Relaxed crystal structures

GdBi2O4I (P4/mmm), relaxed in PBE:
{"group": "P4/mmm", "cell": {"a": 3.969, "c": 9.782}, "sites": [["Gd", "1a", 0, 0, 0], ["Bi", "2h", 0.5, 0.5, 0.2561], ["O", "4i", 0, 0.5, 0.1443], ["I", "1b", 0, 0, 0.5]]}

Na3GdI6 (C2/m), relaxed in PBE:
{"group": "C2/m", "cell": {"a": 7.834, "b": 13.954, "c": 8.02, "beta": 109.02}, "sites": [["Gd", "2a", 0, 0, 0], ["Na", "4g", 0, 0.3345, 0], ["Na", "2d", 0, 0.5, 0.5], ["I", "4i", 0.7577, 0, 0.2348], ["I", "8j", 0.2386, 0.1561, 0.2363]]}

Na3GdCl6 (R-3), relaxed in PBE:
{"group": "R-3", "cell": {"a": 7.063, "c": 19.78}, "sites": [["Gd", "3a", 0, 0, 0], ["Na", "3b", 0, 0, 0.5], ["Na", "6c", 0, 0, 0.312], ["Cl", "18f", 0.3001, 0.3351, 0.0745]]}

Cs2KGdI6 (P21/c), relaxed in PBE:
{"group": "P2_1/n", "cell": {"a": 8.803, "b": 9.281, "c": 12.718, "beta": 89.89}, "sites": [["Gd", "2a", 0, 0, 0], ["K", "2d", 0, 0, 0.5], ["Cs", "4e", 0.5245, 0.9265, 0.2516], ["I", "4e", 0.0898, 0.0196, 0.2326], ["I", "4e", 0.7151, 0.1822, 0.0448], ["I", "4e", 0.1784, 0.279, 0.9534]]}

Cs3GdI6 (R-3c), relaxed in PBE:
{"group": "R-3c", "cell": {"a": 14.729, "c": 18.246}, "sites": [["Gd", "6b", 0, 0, 0], ["Cs", "18e", 0.3689, 0, 0.25], ["I", "36f", 0.1819, 0.0248, 0.0974]]}

Cs3GdI6 (R-3), relaxed in PBE:
{"group": "R-3", "cell": {"a": 8.978, "c": 26.553}, "sites": [["Gd", "3a", 0, 0, 0], ["Cs", "3b", 0, 0, 0.5], ["Cs", "6c", 0, 0, 0.2956], ["I", "18f", 0.2304, 0.3126, 0.0668]]}

Cs3GdI6 (P-31c), relaxed in PBE:
{"group": "P-31c", "cell": {"a": 9.467, "c": 16.246}, "sites": [["Gd", "2c", "1/3", "2/3", 0.25], ["Cs", "2a", 0, 0, 0.25], ["Cs", "4f", "1/3", "2/3", 0.5494], ["I", "12i", 0.3228, 0.3974, 0.3615]]}

Cs3GdI6 (R-3m), relaxed in PBE:
{"group": "R-3m", "cell": {"a": 15.444, "c": 10.805}, "sites": [["Gd", "3a", 0, 0, 0], ["Cs", "9d", 0.5, 0, 0.5], ["I", "18h", 0.0961, -0.0961, 0.1596]]}
